Relaxed surfaces of Pd3PtGa4 (R3)

Miller indices refer to the conventional cell with roughly a = 6.9 Å, c = 8.5 Å. A slab's termination, or an adsorbate's site, needn't be the most stable one. Unless it was free, the lattice is the bulk crystal's, which may come from another functional.

A (10-11) slab (8 Ga, 6 Pd and 2 Pt atoms), relaxed in r2SCAN with the first 8 atoms held:
16
Lattice="4.9075 0 0 0.0283 4.9074 0 0 0 22.702" pbc="T T F"
Ga 1.222 2.642 6.029
Pd 3.738 3.532 6.045
Ga 3.776 1.043 6.69
Pd 1.279 0.161 6.903
Pt 2.358 2.565 8.344
Ga 4.752 3.543 8.412
Ga 2.282 0.171 9.323
Pd 4.81 1.147 9.405
Pd 3.84 3.629 10.828
Ga 1.416 2.627 10.855
Ga 3.865 1.122 11.744
Pd 1.353 0.093 11.758
Pt 2.391 2.583 13.257
Ga 4.837 3.444 13.49
Ga 2.502 0.141 14.096
Pd 0.011 1.005 14.102

A (10-11) slab (8 Ga, 6 Pd and 2 Pt atoms), relaxed in r2SCAN with the first 8 atoms held:
16
Lattice="4.9075 0 0 0.0283 4.9074 0 0 0 22.702" pbc="T T F"
Ga 2.464 0.123 6.06
Pd 4.872 0.993 6.051
Ga 4.808 3.424 6.696
Pt 2.372 2.563 6.931
Pd 1.303 0.09 8.361
Ga 3.844 1.07 8.425
Ga 1.394 2.617 9.339
Pd 3.789 3.611 9.405
Pd 4.767 1.146 10.817
Ga 2.259 0.157 10.885
Pt 2.316 2.543 11.786
Ga 4.74 3.568 11.75
Pd 1.259 0.157 13.29
Ga 3.749 1.04 13.49
Ga 1.196 2.636 14.128
Pd 3.706 3.521 14.102

A (10-11) slab with H added as an adsorbate (16 Ga, 1 H, 12 Pd and 4 Pt atoms), relaxed in r2SCAN with the first 16 atoms held:
33
Lattice="-4.8792 4.9074 0 -4.9358 -4.9074 0 0 0 22.702" pbc="T T F"
Pd -4.971 -3.915 6.051
Ga -7.351 0.123 6.06
Ga -2.443 0.123 6.06
Pd -4.943 0.993 6.051
Ga -5.035 -1.484 6.696
Ga -5.007 3.424 6.696
Pt -7.471 -2.344 6.931
Pt -2.564 -2.344 6.931
Pd -8.512 0.09 8.361
Pd -3.604 0.09 8.361
Ga -5.971 1.07 8.425
Ga -1.064 1.07 8.425
Ga -3.542 -2.29 9.339
Ga -3.513 2.617 9.339
Pd -6.054 -1.297 9.405
Pd -6.026 3.611 9.405
Pd -5.07 -3.763 10.802
Pd -5.047 1.136 10.793
Ga -7.558 0.144 10.88
Ga -2.649 0.146 10.889
Pt -2.614 -2.374 11.785
Ga -5.126 -1.353 11.781
Pt -2.59 2.535 11.806
Ga -5.052 3.526 11.759
Pd -8.563 0.159 13.256
Pd -3.647 0.161 13.277
Ga -6.029 1.051 13.461
Ga -1.15 1.063 13.471
Ga -3.724 -2.257 14.126
Pd -6.079 3.526 14.099
Pd -6.109 -1.365 14.22
Ga -3.659 2.648 14.228
H -7.3 -1.967 15.395

A (10-11) slab with H added as an adsorbate (16 Ga, 1 H, 12 Pd and 4 Pt atoms), relaxed in r2SCAN with the first 16 atoms held:
33
Lattice="-4.8792 4.9074 0 -4.9358 -4.9074 0 0 0 22.702" pbc="T T F"
Ga -3.714 -2.265 6.029
Pd -6.105 -1.375 6.045
Ga -3.686 2.642 6.029
Pd -6.077 3.532 6.045
Ga -6.039 1.043 6.69
Ga -1.132 1.043 6.69
Pd -8.536 0.161 6.903
Pd -3.628 0.161 6.903
Pt -2.578 -2.343 8.344
Pt -2.55 2.565 8.344
Ga -5.091 -1.365 8.412
Ga -5.063 3.543 8.412
Ga -7.533 0.171 9.323
Ga -2.625 0.171 9.323
Pd -5.033 -3.76 9.405
Pd -5.005 1.147 9.405
Ga -3.516 -2.258 10.824
Pd -6.001 -1.275 10.838
Ga -3.493 2.636 10.849
Pd -5.963 3.643 10.826
Ga -5.993 -3.803 11.747
Ga -5.953 1.134 11.745
Pd -8.447 0.109 11.763
Pd -3.574 0.118 11.762
Pt -2.554 -2.301 13.215
Pt -7.466 -2.339 13.257
Ga -5.005 -1.485 13.434
Ga -4.974 3.431 13.48
Pd -4.925 -3.909 14.106
Ga -7.368 0.149 14.127
Ga -2.403 0.131 14.142
Pd -4.851 0.975 14.176
H -5.98 0.299 15.262

A (10-11) slab with H added as an adsorbate (16 Ga, 1 H, 12 Pd and 4 Pt atoms), relaxed in r2SCAN with the first 16 atoms held:
33
Lattice="-4.8792 4.9074 0 -4.9358 -4.9074 0 0 0 22.702" pbc="T T F"
Pd -4.971 -3.915 6.051
Ga -7.351 0.123 6.06
Ga -2.443 0.123 6.06
Pd -4.943 0.993 6.051
Ga -5.035 -1.484 6.696
Ga -5.007 3.424 6.696
Pt -7.471 -2.344 6.931
Pt -2.564 -2.344 6.931
Pd -8.512 0.09 8.361
Pd -3.604 0.09 8.361
Ga -5.971 1.07 8.425
Ga -1.064 1.07 8.425
Ga -3.542 -2.29 9.339
Ga -3.513 2.617 9.339
Pd -6.054 -1.297 9.405
Pd -6.026 3.611 9.405
Pd -5.084 -3.751 10.818
Pd -5.045 1.138 10.813
Ga -7.556 0.174 10.86
Ga -2.638 0.164 10.881
Ga -5.071 3.564 11.748
Pt -2.593 -2.347 11.793
Ga -5.091 -1.361 11.753
Pt -2.608 2.556 11.795
Pd -8.542 0.145 13.246
Pd -3.627 0.116 13.285
Ga -6.068 0.983 13.429
Ga -1.162 0.997 13.493
Pd -6.124 -1.42 14.112
Ga -3.734 -2.308 14.155
Ga -3.624 2.593 14.15
Pd -6.113 3.444 14.161
H -4.925 2.937 15.286

A (10-11) slab with S added as an adsorbate (16 Ga, 12 Pd, 4 Pt and 1 S atoms), relaxed in r2SCAN with the first 16 atoms held:
33
Lattice="-4.8792 4.9074 0 -4.9358 -4.9074 0 0 0 22.702" pbc="T T F"
Pd -4.971 -3.915 6.051
Ga -7.351 0.123 6.06
Ga -2.443 0.123 6.06
Pd -4.943 0.993 6.051
Ga -5.035 -1.484 6.696
Ga -5.007 3.424 6.696
Pt -7.471 -2.344 6.931
Pt -2.564 -2.344 6.931
Pd -8.512 0.09 8.361
Pd -3.604 0.09 8.361
Ga -5.971 1.07 8.425
Ga -1.064 1.07 8.425
Ga -3.542 -2.29 9.339
Ga -3.513 2.617 9.339
Pd -6.054 -1.297 9.405
Pd -6.026 3.611 9.405
Pd -5.052 -3.781 10.819
Ga -2.672 0.148 10.83
Pd -5.038 1.148 10.793
Ga -7.536 0.162 10.874
Ga -5.034 3.525 11.738
Pt -2.601 -2.367 11.803
Ga -5.069 -1.367 11.797
Pt -2.544 2.53 11.771
Pd -3.63 0.232 13.243
Pd -8.533 0.117 13.255
Ga -1.176 0.992 13.339
Ga -6.061 1.036 13.444
Pd -5.91 3.49 14.132
Pd -6.073 -1.317 14.19
Ga -3.545 2.629 14.197
Ga -3.419 -1.989 14.292
S -4.901 -3.343 15.311

A (10-11) slab with S added as an adsorbate (16 Ga, 12 Pd, 4 Pt and 1 S atoms), relaxed in r2SCAN with the first 16 atoms held:
33
Lattice="-4.8792 4.9074 0 -4.9358 -4.9074 0 0 0 22.702" pbc="T T F"
Pd -4.971 -3.915 6.051
Ga -7.351 0.123 6.06
Ga -2.443 0.123 6.06
Pd -4.943 0.993 6.051
Ga -5.035 -1.484 6.696
Ga -5.007 3.424 6.696
Pt -7.471 -2.344 6.931
Pt -2.564 -2.344 6.931
Pd -8.512 0.09 8.361
Pd -3.604 0.09 8.361
Ga -5.971 1.07 8.425
Ga -1.064 1.07 8.425
Ga -3.542 -2.29 9.339
Ga -3.513 2.617 9.339
Pd -6.054 -1.297 9.405
Pd -6.026 3.611 9.405
Pd -5.047 1.148 10.796
Pd -5.079 -3.771 10.854
Ga -7.571 0.166 10.904
Ga -2.631 0.17 10.867
Ga -5.101 -1.345 11.719
Pt -2.61 -2.358 11.83
Pt -2.625 2.593 11.802
Ga -5.067 3.55 11.78
Pd -3.634 0.108 13.244
Pd -8.531 0.125 13.382
Ga -6.019 1.063 13.44
Ga -1.119 1.071 13.418
Pd -6.041 -1.371 14.091
Pd -6.188 3.549 14.146
Ga -3.72 -2.301 14.174
Ga -3.429 2.35 14.259
S -4.32 3.907 15.557

A (10-11) slab with S added as an adsorbate (16 Ga, 12 Pd, 4 Pt and 1 S atoms), relaxed in r2SCAN with the first 16 atoms held:
33
Lattice="-4.8792 4.9074 0 -4.9358 -4.9074 0 0 0 22.702" pbc="T T F"
Pd -4.971 -3.915 6.051
Ga -7.351 0.123 6.06
Ga -2.443 0.123 6.06
Pd -4.943 0.993 6.051
Ga -5.035 -1.484 6.696
Ga -5.007 3.424 6.696
Pt -7.471 -2.344 6.931
Pt -2.564 -2.344 6.931
Pd -8.512 0.09 8.361
Pd -3.604 0.09 8.361
Ga -5.971 1.07 8.425
Ga -1.064 1.07 8.425
Ga -3.542 -2.29 9.339
Ga -3.513 2.617 9.339
Pd -6.054 -1.297 9.405
Pd -6.026 3.611 9.405
Pd -5.054 -3.766 10.778
Pd -5.045 1.155 10.799
Ga -2.652 0.119 10.907
Ga -7.524 0.179 10.889
Ga -5.068 -1.369 11.737
Pt -2.572 2.52 11.751
Ga -5.09 3.542 11.768
Pt -2.59 -2.379 11.899
Pd -8.558 0.119 13.213
Pd -3.696 0.152 13.291
Ga -1.125 1.056 13.404
Ga -6.099 1.068 13.711
Pd -6.132 -1.4 14.076
Ga -3.654 2.604 14.102
Ga -3.79 -2.262 14.232
Pd -5.968 3.642 14.226
S -7.077 2.02 15.704

A (10-11) slab (16 Ga, 12 Pd and 4 Pt atoms), relaxed in r2SCAN with the first 16 atoms held:
32
Lattice="-4.8792 4.9074 0 -4.9358 -4.9074 0 0 0 22.702" pbc="T T F"
Pd -4.971 -3.915 6.051
Ga -7.351 0.123 6.06
Ga -2.443 0.123 6.06
Pd -4.943 0.993 6.051
Ga -5.035 -1.484 6.696
Ga -5.007 3.424 6.696
Pt -7.471 -2.344 6.931
Pt -2.564 -2.344 6.931
Pd -8.512 0.09 8.361
Pd -3.604 0.09 8.361
Ga -5.971 1.07 8.425
Ga -1.064 1.07 8.425
Ga -3.542 -2.29 9.339
Ga -3.513 2.617 9.339
Pd -6.054 -1.297 9.405
Pd -6.026 3.611 9.405
Pd -5.076 -3.765 10.811
Pd -5.048 1.142 10.811
Ga -7.558 0.153 10.881
Ga -2.649 0.154 10.881
Pt -2.621 -2.367 11.783
Ga -5.104 -1.35 11.75
Pt -2.592 2.541 11.784
Ga -5.075 3.555 11.751
Pd -8.565 0.161 13.279
Pd -3.656 0.162 13.28
Ga -6.074 1.043 13.478
Ga -1.166 1.043 13.483
Ga -3.746 -2.264 14.129
Pd -6.145 -1.382 14.097
Ga -3.715 2.645 14.132
Pd -6.117 3.524 14.098

A (3-1-21) slab (16 Ga, 12 Pd and 4 Pt atoms), relaxed in r2SCAN with the first 16 atoms held:
32
Lattice="4.9075 0 0 0.0848 10.9479 0 0 0 21.5688" pbc="T T F"
Ga 3.872 8.038 9.34
Pd 4.81 2.657 9.384
Pd 3.789 5.483 9.525
Ga 4.809 10.914 9.622
Ga 2.282 1.747 9.749
Pd 1.332 7.191 9.836
Ga 1.394 4.625 10.029
Pt 2.414 10.01 10.001
Ga 3.844 3.651 11.539
Pd 4.867 9.218 11.584
Pd 3.761 1.097 11.725
Ga 4.78 6.527 11.822
Ga 2.339 8.308 11.948
Pd 1.303 2.804 12.036
Ga 1.366 0.238 12.229
Pt 2.386 5.623 12.201
Ga 3.689 1.432 7.137
Pd 4.862 6.961 7.269
Ga 4.894 4.366 7.417
Ga 2.351 6.151 7.418
Pd 3.811 9.888 7.465
Pd 1.22 0.71 7.667
Ga 1.373 9.083 7.657
Pt 2.395 3.53 7.847
Pd 4.901 4.743 13.753
Pd 3.773 7.634 13.89
Ga 2.497 3.874 14.121
Pd 1.339 9.395 14.109
Ga 3.817 10.158 14.05
Ga 4.829 2.048 14.23
Pt 2.395 1.336 14.264
Ga 1.311 6.899 14.372

A (3-1-21) slab (16 Ga, 12 Pd and 4 Pt atoms), relaxed in r2SCAN with the first 16 atoms held:
32
Lattice="4.9075 0 0 0.0848 10.9479 0 0 0 21.5688" pbc="T T F"
Ga 3.689 1.432 5.887
Pd 4.862 6.961 6.019
Ga 4.894 4.366 6.167
Ga 2.351 6.151 6.168
Pd 3.811 9.888 6.215
Pd 1.22 0.71 6.417
Ga 1.373 9.083 6.407
Pt 2.395 3.53 6.597
Pd 4.81 2.657 8.134
Ga 3.872 8.038 8.09
Pd 3.789 5.483 8.275
Ga 4.809 10.914 8.372
Ga 2.282 1.747 8.499
Pd 1.332 7.191 8.586
Ga 1.394 4.625 8.779
Pt 2.414 10.01 8.751
Ga 3.85 3.644 10.275
Pd 4.811 9.218 10.294
Pd 3.808 1.096 10.439
Ga 4.795 6.5 10.577
Pd 1.326 2.817 10.694
Ga 2.325 8.326 10.676
Ga 1.347 0.231 10.93
Pt 2.397 5.619 10.987
Pd 4.911 4.71 12.495
Pd 3.768 7.64 12.62
Pd 1.315 9.397 12.82
Ga 3.796 10.155 12.793
Ga 4.811 2.035 12.932
Ga 2.499 3.849 12.857
Pt 2.365 1.324 12.957
Ga 1.301 6.906 13.102

A (3-1-21) slab (16 Ga, 12 Pd and 4 Pt atoms), relaxed in r2SCAN with the first 16 atoms held:
32
Lattice="4.9075 0 0 0.0848 10.9479 0 0 0 21.5688" pbc="T T F"
Ga 1.311 6.899 5.947
Pt 2.395 1.336 6.054
Ga 4.829 2.048 6.089
Ga 2.497 3.874 6.198
Pd 1.339 9.395 6.209
Ga 3.817 10.158 6.268
Pd 3.773 7.634 6.428
Pd 4.901 4.743 6.566
Ga 1.366 0.238 8.09
Pt 2.386 5.623 8.118
Pd 1.303 2.804 8.283
Ga 2.339 8.308 8.37
Ga 4.78 6.527 8.497
Pd 3.761 1.097 8.594
Pd 4.867 9.218 8.735
Ga 3.844 3.651 8.779
Ga 1.397 4.648 10.262
Pt 2.384 10.007 10.262
Pd 1.345 7.218 10.478
Ga 2.293 1.752 10.561
Pd 3.829 5.479 10.729
Ga 4.82 10.898 10.668
Pd 4.815 2.655 10.936
Ga 3.841 8.042 10.987
Pt 2.395 3.548 12.445
Pd 1.218 0.708 12.634
Ga 1.359 9.088 12.648
Pd 3.794 9.899 12.82
Ga 4.896 4.379 12.88
Ga 2.361 6.15 12.872
Pd 4.862 6.959 13.029
Ga 3.68 1.438 13.154

A (3-1-21) slab with H added as an adsorbate (32 Ga, 1 H, 24 Pd and 8 Pt atoms), relaxed in r2SCAN with the first 32 atoms held:
65
Lattice="9.815 0 0 0.0848 10.9479 0 0 0 21.5688" pbc="T T F"
Ga 3.689 1.432 5.887
Ga 8.596 1.432 5.887
Pd 4.862 6.961 6.019
Pd 9.769 6.961 6.019
Ga 4.894 4.366 6.167
Ga 9.802 4.366 6.167
Ga 2.351 6.151 6.168
Ga 7.259 6.151 6.168
Pd 3.811 9.888 6.215
Pd 8.719 9.888 6.215
Pd 1.22 0.71 6.417
Pd 6.128 0.71 6.417
Ga 1.373 9.083 6.407
Ga 6.281 9.083 6.407
Pt 2.395 3.53 6.597
Pt 7.303 3.53 6.597
Pd 4.81 2.657 8.134
Pd 9.718 2.657 8.134
Ga 3.872 8.038 8.09
Ga 8.78 8.038 8.09
Pd 3.789 5.483 8.275
Pd 8.696 5.483 8.275
Ga 4.809 10.914 8.372
Ga 9.716 10.914 8.372
Ga 2.282 1.747 8.499
Ga 7.19 1.747 8.499
Pd 1.332 7.191 8.586
Pd 6.239 7.191 8.586
Ga 1.394 4.625 8.779
Ga 6.302 4.625 8.779
Pt 2.414 10.01 8.751
Pt 7.322 10.01 8.751
Ga 3.853 3.637 10.278
Ga 8.782 3.647 10.276
Pd 4.812 9.227 10.289
Pd 9.716 9.232 10.301
Pd 8.716 1.099 10.441
Pd 3.774 1.099 10.49
Ga 4.792 6.517 10.577
Ga 9.698 6.523 10.575
Pd 1.342 2.792 10.711
Pd 6.243 2.821 10.682
Ga 2.313 8.337 10.679
Ga 7.226 8.332 10.679
Ga 1.354 0.234 10.938
Ga 6.258 0.237 10.913
Pt 2.404 5.623 10.961
Pt 7.312 5.618 10.976
Pd 4.922 4.712 12.482
Pd 9.823 4.731 12.484
Pd 8.666 7.645 12.622
Pd 3.759 7.65 12.612
Ga 3.782 10.171 12.728
Ga 2.489 3.876 12.832
Ga 7.415 3.855 12.847
Pd 1.296 9.416 12.833
Pd 6.205 9.412 12.818
Ga 8.685 10.159 12.783
Pt 7.266 1.336 12.945
Ga 4.802 2.023 12.896
Ga 9.704 2.059 12.932
Pt 2.343 1.356 13.063
Ga 1.303 6.924 13.101
Ga 6.2 6.921 13.104
H 2.175 1.121 14.619

A (3-1-21) slab with H added as an adsorbate (32 Ga, 1 H, 24 Pd and 8 Pt atoms), relaxed in r2SCAN with the first 32 atoms held:
65
Lattice="9.815 0 0 0.0848 10.9479 0 0 0 21.5688" pbc="T T F"
Ga 1.311 6.899 5.947
Ga 6.219 6.899 5.947
Pt 2.395 1.336 6.054
Pt 7.303 1.336 6.054
Ga 4.829 2.048 6.089
Ga 9.736 2.048 6.089
Ga 2.497 3.874 6.198
Ga 7.404 3.874 6.198
Pd 1.339 9.395 6.209
Pd 6.247 9.395 6.209
Ga 3.817 10.158 6.268
Ga 8.725 10.158 6.268
Pd 3.773 7.634 6.428
Pd 8.681 7.634 6.428
Pd 4.901 4.743 6.566
Pd 9.809 4.743 6.566
Ga 1.366 0.238 8.09
Ga 6.273 0.238 8.09
Pt 2.386 5.623 8.118
Pt 7.293 5.623 8.118
Pd 1.303 2.804 8.283
Pd 6.211 2.804 8.283
Ga 2.339 8.308 8.37
Ga 7.246 8.308 8.37
Ga 4.78 6.527 8.497
Ga 9.688 6.527 8.497
Pd 3.761 1.097 8.594
Pd 8.668 1.097 8.594
Pd 4.867 9.218 8.735
Pd 9.774 9.218 8.735
Ga 3.844 3.651 8.779
Ga 8.751 3.651 8.779
Ga 1.389 4.645 10.255
Ga 6.293 4.654 10.259
Pt 2.387 10.012 10.268
Pt 7.285 10.004 10.252
Pd 1.362 7.226 10.514
Pd 6.227 7.223 10.498
Ga 2.287 1.738 10.557
Ga 7.186 1.741 10.56
Pd 3.817 5.482 10.729
Pd 8.719 5.478 10.714
Ga 4.799 10.893 10.688
Ga 9.72 10.893 10.665
Pd 9.721 2.646 10.929
Pd 4.817 2.676 10.941
Ga 3.83 8.046 10.939
Ga 8.747 8.041 10.959
Pt 2.39 3.516 12.436
Pt 7.303 3.526 12.443
Pd 1.21 0.684 12.63
Pd 6.115 0.683 12.625
Ga 6.291 9.08 12.642
Ga 1.329 9.07 12.656
Ga 2.293 6.098 12.84
Ga 7.163 6.137 12.815
Pd 8.693 9.886 12.817
Ga 4.894 4.419 12.871
Ga 9.78 4.357 12.865
Pd 3.769 9.787 12.909
Pd 9.703 6.927 13.004
Ga 3.673 1.374 13.109
Pd 4.742 7.047 13.06
Ga 8.583 1.415 13.153
H 3.705 8.252 13.831

A (3-1-21) slab with S added as an adsorbate (32 Ga, 24 Pd, 8 Pt and 1 S atoms), relaxed in r2SCAN with the first 32 atoms held:
65
Lattice="9.815 0 0 0.0848 10.9479 0 0 0 21.5688" pbc="T T F"
Ga 1.311 6.899 5.947
Ga 6.219 6.899 5.947
Pt 2.395 1.336 6.054
Pt 7.303 1.336 6.054
Ga 4.829 2.048 6.089
Ga 9.736 2.048 6.089
Ga 2.497 3.874 6.198
Ga 7.404 3.874 6.198
Pd 1.339 9.395 6.209
Pd 6.247 9.395 6.209
Ga 3.817 10.158 6.268
Ga 8.725 10.158 6.268
Pd 3.773 7.634 6.428
Pd 8.681 7.634 6.428
Pd 4.901 4.743 6.566
Pd 9.809 4.743 6.566
Ga 1.366 0.238 8.09
Ga 6.273 0.238 8.09
Pt 2.386 5.623 8.118
Pt 7.293 5.623 8.118
Pd 1.303 2.804 8.283
Pd 6.211 2.804 8.283
Ga 2.339 8.308 8.37
Ga 7.246 8.308 8.37
Ga 4.78 6.527 8.497
Ga 9.688 6.527 8.497
Pd 3.761 1.097 8.594
Pd 8.668 1.097 8.594
Pd 4.867 9.218 8.735
Pd 9.774 9.218 8.735
Ga 3.844 3.651 8.779
Ga 8.751 3.651 8.779
Ga 1.38 4.632 10.227
Ga 6.293 4.646 10.259
Pt 2.372 9.99 10.288
Pt 7.292 10.007 10.255
Ga 7.188 1.741 10.55
Pd 6.246 7.211 10.496
Ga 2.29 1.736 10.556
Pd 1.365 7.208 10.559
Pd 8.728 5.467 10.724
Ga 4.796 10.892 10.69
Ga 9.722 10.919 10.657
Pd 3.804 5.478 10.763
Pd 4.814 2.669 10.934
Pd 9.723 2.662 10.927
Ga 3.867 8.033 10.921
Ga 8.759 8.045 10.944
Pt 7.296 3.511 12.449
Pt 2.382 3.513 12.454
Pd 1.22 0.706 12.631
Pd 6.141 0.707 12.625
Ga 1.319 9.092 12.64
Ga 6.321 9.104 12.596
Ga 2.196 6.007 12.795
Ga 7.163 6.084 12.818
Pd 8.72 9.894 12.82
Ga 9.747 4.348 12.897
Ga 4.872 4.379 12.905
Pd 3.811 9.828 12.861
Pd 9.594 6.965 13.034
Ga 3.69 1.396 13.119
Pd 4.888 7.069 13.068
Ga 8.603 1.425 13.178
S 2.761 7.742 14.213

A (3-1-21) slab with S added as an adsorbate (32 Ga, 24 Pd, 8 Pt and 1 S atoms), relaxed in r2SCAN with the first 32 atoms held:
65
Lattice="9.815 0 0 0.0848 10.9479 0 0 0 21.5688" pbc="T T F"
Ga 3.689 1.432 5.887
Ga 8.596 1.432 5.887
Pd 4.862 6.961 6.019
Pd 9.769 6.961 6.019
Ga 4.894 4.366 6.167
Ga 9.802 4.366 6.167
Ga 2.351 6.151 6.168
Ga 7.259 6.151 6.168
Pd 3.811 9.888 6.215
Pd 8.719 9.888 6.215
Pd 1.22 0.71 6.417
Pd 6.128 0.71 6.417
Ga 1.373 9.083 6.407
Ga 6.281 9.083 6.407
Pt 2.395 3.53 6.597
Pt 7.303 3.53 6.597
Pd 4.81 2.657 8.134
Pd 9.718 2.657 8.134
Ga 3.872 8.038 8.09
Ga 8.78 8.038 8.09
Pd 3.789 5.483 8.275
Pd 8.696 5.483 8.275
Ga 4.809 10.914 8.372
Ga 9.716 10.914 8.372
Ga 2.282 1.747 8.499
Ga 7.19 1.747 8.499
Pd 1.332 7.191 8.586
Pd 6.239 7.191 8.586
Ga 1.394 4.625 8.779
Ga 6.302 4.625 8.779
Pt 2.414 10.01 8.751
Pt 7.322 10.01 8.751
Ga 8.75 3.623 10.284
Ga 3.877 3.663 10.325
Pd 4.803 9.225 10.303
Pd 9.712 9.204 10.287
Pd 8.711 1.085 10.447
Pd 3.817 1.125 10.452
Ga 4.791 6.517 10.568
Ga 9.686 6.508 10.569
Pd 1.327 2.819 10.694
Pd 6.224 2.822 10.695
Ga 2.325 8.307 10.671
Ga 7.219 8.321 10.678
Ga 1.337 0.207 10.866
Ga 6.248 0.239 10.908
Pt 2.393 5.609 10.99
Pt 7.319 5.593 10.974
Pd 9.722 4.748 12.528
Pd 4.997 4.873 12.513
Pd 3.751 7.628 12.626
Pd 8.672 7.624 12.621
Ga 8.694 10.142 12.745
Pd 1.289 9.361 12.811
Pd 6.218 9.409 12.827
Ga 3.781 10.1 12.789
Pt 2.281 1.202 12.899
Pt 7.247 1.308 12.947
Ga 9.67 2.024 12.904
Ga 2.219 3.825 12.879
Ga 7.331 3.82 12.868
Ga 1.296 6.881 13.106
Ga 6.24 6.952 13.141
Ga 4.811 1.727 13.264
S 3.941 3.669 14.345

A (3-1-21) slab with S added as an adsorbate (32 Ga, 24 Pd, 8 Pt and 1 S atoms), relaxed in r2SCAN with the first 32 atoms held:
65
Lattice="9.815 0 0 0.0848 10.9479 0 0 0 21.5688" pbc="T T F"
Ga 1.311 6.899 5.947
Ga 6.219 6.899 5.947
Pt 2.395 1.336 6.054
Pt 7.303 1.336 6.054
Ga 4.829 2.048 6.089
Ga 9.736 2.048 6.089
Ga 2.497 3.874 6.198
Ga 7.404 3.874 6.198
Pd 1.339 9.395 6.209
Pd 6.247 9.395 6.209
Ga 3.817 10.158 6.268
Ga 8.725 10.158 6.268
Pd 3.773 7.634 6.428
Pd 8.681 7.634 6.428
Pd 4.901 4.743 6.566
Pd 9.809 4.743 6.566
Ga 1.366 0.238 8.09
Ga 6.273 0.238 8.09
Pt 2.386 5.623 8.118
Pt 7.293 5.623 8.118
Pd 1.303 2.804 8.283
Pd 6.211 2.804 8.283
Ga 2.339 8.308 8.37
Ga 7.246 8.308 8.37
Ga 4.78 6.527 8.497
Ga 9.688 6.527 8.497
Pd 3.761 1.097 8.594
Pd 8.668 1.097 8.594
Pd 4.867 9.218 8.735
Pd 9.774 9.218 8.735
Ga 3.844 3.651 8.779
Ga 8.751 3.651 8.779
Ga 1.415 4.632 10.315
Ga 6.28 4.655 10.263
Pt 2.381 10.025 10.263
Pt 7.293 10.008 10.257
Pd 1.364 7.2 10.477
Pd 6.258 7.206 10.457
Ga 2.295 1.734 10.57
Ga 7.179 1.726 10.552
Pd 8.726 5.473 10.703
Ga 4.821 10.905 10.67
Ga 9.735 10.91 10.666
Pd 3.779 5.489 10.776
Pd 4.82 2.674 10.92
Pd 9.729 2.659 10.937
Ga 3.874 8.068 10.933
Ga 8.755 8.051 10.939
Pt 2.493 3.394 12.475
Pt 7.189 3.477 12.472
Pd 6.122 0.695 12.645
Ga 6.281 9.099 12.626
Pd 1.195 0.707 12.66
Ga 1.351 9.135 12.66
Ga 7.237 6.142 12.821
Pd 3.8 9.861 12.816
Pd 8.702 9.901 12.811
Ga 9.49 4.333 12.85
Ga 4.849 4.402 12.89
Ga 2.429 6.53 12.903
Pd 4.893 6.998 13.003
Pd 9.709 7.03 12.969
Ga 3.718 1.361 13.204
Ga 8.579 1.422 13.165
S 1.419 4.79 14.208
